Relaxed structures: Pm-3m CuAu3(111) on P63/mmc Mg(0001)

4 cells of CuAu3(111) on 13 of Mg(0001), with [01-1] along [7-5-20]; the film is strained by +0.2% and +0.2% in the plane and +0.1% along its normal. The learned potential PET-MAD placed the film on the substrate, for up to three pairs of terminations. DFT then relaxed up to 6 Å on each side of the interface, with the rest of the substrate held and the rest of the film rigid, and the same atoms of each slab alone.

The interface (60 Au, 20 Cu and 65 Mg atoms), relaxed in r2SCAN+rVV10:
145
Lattice="-3.1418 10.8834 0 -7.8544 -8.1625 0 0 0 35.84" pbc="T T F"
Mg -7.854 -4.534 7.006
Mg -4.713 -4.534 7.006
Mg -9.425 -1.814 7.006
Mg -6.283 -1.814 7.006
Mg -3.142 -1.814 7.006
Mg -7.854 0.907 7.006
Mg -4.713 0.907 7.006
Mg -1.571 0.907 7.006
Mg -9.425 3.628 7.006
Mg -6.283 3.628 7.006
Mg -3.142 3.628 7.006
Mg -4.713 6.349 7.006
Mg -3.142 9.07 7.006
Mg -7.853 -6.35 9.623
Mg -6.282 -3.629 9.623
Mg -7.853 -0.908 9.623
Mg -4.711 -0.908 9.623
Mg -1.57 -0.908 9.623
Mg -9.424 1.813 9.623
Mg -6.282 1.813 9.623
Mg -3.14 1.813 9.623
Mg -7.853 4.534 9.623
Mg -4.711 4.534 9.623
Mg -1.57 4.534 9.623
Mg -6.282 7.254 9.623
Mg -3.14 7.254 9.623
Mg -7.854 -4.535 12.22
Mg -4.713 -4.535 12.22
Mg -9.425 -1.814 12.22
Mg -6.284 -1.814 12.22
Mg -3.142 -1.814 12.22
Mg -7.854 0.907 12.22
Mg -4.713 0.907 12.22
Mg -1.571 0.907 12.22
Mg -9.425 3.628 12.22
Mg -6.284 3.628 12.22
Mg -3.142 3.628 12.22
Mg -4.713 6.349 12.22
Mg -3.142 9.069 12.22
Mg -7.861 -6.351 14.745
Mg -6.259 -3.607 14.779
Mg -1.567 -0.894 14.784
Mg -9.43 1.781 14.78
Mg -3.171 1.823 14.778
Mg -7.87 4.535 14.78
Mg -4.763 4.523 14.786
Mg -1.566 4.524 14.78
Mg -3.107 7.22 14.784
Mg -6.268 7.31 14.788
Mg -7.828 -0.935 14.859
Mg -4.701 -0.866 14.858
Mg -6.327 1.8 14.856
Mg -4.703 6.349 17.248
Mg -7.756 -4.616 17.259
Mg -4.607 -4.596 17.277
Mg -1.538 1.003 17.263
Mg -9.516 3.585 17.257
Mg -3.133 3.727 17.277
Mg -3.218 9.006 17.268
Mg -9.33 -1.925 17.432
Mg -3.076 -1.699 17.434
Mg -6.408 3.607 17.442
Mg -6.066 -1.964 17.479
Mg -8.069 0.799 17.489
Mg -4.682 1.137 17.478
Au -6.077 -4.272 19.425
Au -10.097 1.988 19.422
Au -2.654 2.31 19.432
Au -3.372 5.397 19.434
Au -6.197 5.682 19.447
Au -7.454 -1.091 19.493
Au -4.751 -0.5 19.489
Au -6.608 1.572 19.492
Au -4.513 7.984 19.455
Cu -7.847 -6.347 19.595
Au -8.721 -3.661 19.551
Cu -3.979 -2.853 19.64
Cu -9.865 -0.534 19.624
Au -1.911 -0.293 19.556
Cu -4.931 3.403 19.626
Au -8.217 3.946 19.556
Au -5.536 -2.692 21.813
Au -8.962 0.69 21.817
Au -4.338 1.959 21.808
Au -7.453 -4.77 21.887
Au -8.269 -2.092 21.94
Au -3.482 -0.71 21.936
Cu -6.277 -0.012 21.882
Au -1.578 1.348 21.894
Au -7.082 2.763 21.936
Au -9.815 3.383 21.885
Cu -2.391 4.023 21.875
Au -5.042 4.749 21.904
Cu -7.865 5.483 21.875
Au -3.152 6.829 21.897
Au -5.896 7.414 21.911
Cu -3.866 9.497 21.878
Au -6.285 -5.922 24.188
Au -4.321 -3.881 24.188
Cu -7.07 -3.201 24.188
Au -2.358 -1.84 24.188
Au -5.107 -1.16 24.188
Au -7.856 -0.48 24.188
Au -0.394 0.2 24.188
Cu -3.143 0.88 24.188
Au -5.892 1.561 24.188
Cu -8.641 2.241 24.188
Au -1.18 2.921 24.188
Au -3.929 3.601 24.188
Au -6.678 4.281 24.188
Au -1.965 5.642 24.188
Cu -4.714 6.322 24.188
Au -2.75 8.363 24.188
Cu -7.861 -6.378 26.508
Au -5.899 -4.329 26.482
Au -8.633 -3.65 26.483
Cu -3.934 -2.296 26.508
Au -6.68 -1.621 26.482
Cu -9.432 -0.936 26.508
Au -1.972 -0.247 26.482
Au -4.706 0.431 26.483
Au -7.47 1.113 26.482
Au -10.204 1.791 26.483
Au -2.753 2.46 26.482
Cu -5.505 3.145 26.508
Au -8.251 3.821 26.482
Au -3.543 5.194 26.482
Au -6.277 5.873 26.483
Au -4.323 7.902 26.482
Cu -6.287 -0.022 28.678
Cu -2.36 4.059 28.678
Cu -7.858 5.419 28.678
Cu -3.931 9.501 28.678
Au -7.469 -4.805 28.853
Au -5.477 -2.741 28.854
Au -8.262 -2.05 28.854
Au -3.542 -0.724 28.853
Au -9.04 0.637 28.853
Au -1.55 1.34 28.854
Au -4.335 2.032 28.854
Au -7.048 2.701 28.854
Au -9.833 3.392 28.854
Au -5.112 4.718 28.853
Au -3.121 6.782 28.854
Au -5.905 7.473 28.854

The strained slab of Pm-3m CuAu3(111) alone (60 Au and 20 Cu atoms), relaxed in r2SCAN+rVV10:
80
Lattice="-3.1418 10.8834 0 -7.8544 -8.1625 0 0 0 22.4" pbc="T T F"
Au -5.864 -4.334 6.579
Au -8.654 -3.643 6.579
Au -6.661 -1.573 6.576
Au -1.936 -0.252 6.579
Au -4.727 0.438 6.579
Au -7.434 1.108 6.579
Au -10.225 1.798 6.579
Au -2.734 2.508 6.576
Au -8.232 3.869 6.576
Au -3.507 5.189 6.579
Au -6.298 5.88 6.579
Au -4.305 7.95 6.576
Cu -7.845 -6.357 6.741
Cu -3.918 -2.276 6.741
Cu -9.416 -0.915 6.741
Cu -5.488 3.166 6.741
Au -7.447 -4.749 8.919
Au -5.493 -2.72 8.911
Au -8.23 -2.043 8.912
Au -3.52 -0.668 8.919
Cu -6.271 0.007 8.891
Au -9.018 0.693 8.919
Au -1.566 1.362 8.911
Au -4.303 2.039 8.912
Au -7.064 2.722 8.911
Au -9.801 3.399 8.912
Cu -2.344 4.089 8.891
Au -5.091 4.774 8.919
Cu -7.842 5.449 8.891
Au -3.137 6.803 8.911
Au -5.873 7.48 8.912
Cu -3.915 9.53 8.891
Au -6.273 -5.897 11.2
Au -4.309 -3.856 11.2
Cu -7.059 -3.176 11.2
Au -2.346 -1.816 11.2
Au -5.095 -1.136 11.2
Au -7.844 -0.455 11.2
Au -0.382 0.225 11.2
Cu -3.131 0.905 11.2
Au -5.88 1.585 11.2
Cu -8.629 2.265 11.2
Au -1.168 2.946 11.2
Au -3.917 3.626 11.2
Au -6.666 4.306 11.2
Au -1.953 5.667 11.2
Cu -4.702 6.347 11.2
Au -2.739 8.387 11.2
Cu -7.849 -6.353 13.52
Au -5.887 -4.304 13.493
Au -8.621 -3.626 13.495
Cu -3.922 -2.272 13.52
Au -6.668 -1.596 13.494
Cu -9.42 -0.911 13.52
Au -1.96 -0.223 13.493
Au -4.694 0.456 13.495
Au -7.458 1.138 13.493
Au -10.192 1.816 13.495
Au -2.741 2.485 13.494
Cu -5.493 3.17 13.52
Au -8.239 3.845 13.494
Au -3.531 5.219 13.493
Au -6.265 5.897 13.495
Au -4.312 7.927 13.494
Cu -6.276 0.002 15.69
Cu -2.349 4.083 15.69
Cu -7.847 5.444 15.69
Cu -3.919 9.525 15.69
Au -7.457 -4.78 15.865
Au -5.465 -2.716 15.866
Au -8.25 -2.025 15.866
Au -3.53 -0.699 15.865
Au -9.028 0.661 15.865
Au -1.538 1.365 15.866
Au -4.323 2.056 15.866
Au -7.036 2.725 15.866
Au -9.821 3.417 15.866
Au -5.101 4.743 15.865
Au -3.109 6.807 15.866
Au -5.894 7.498 15.866
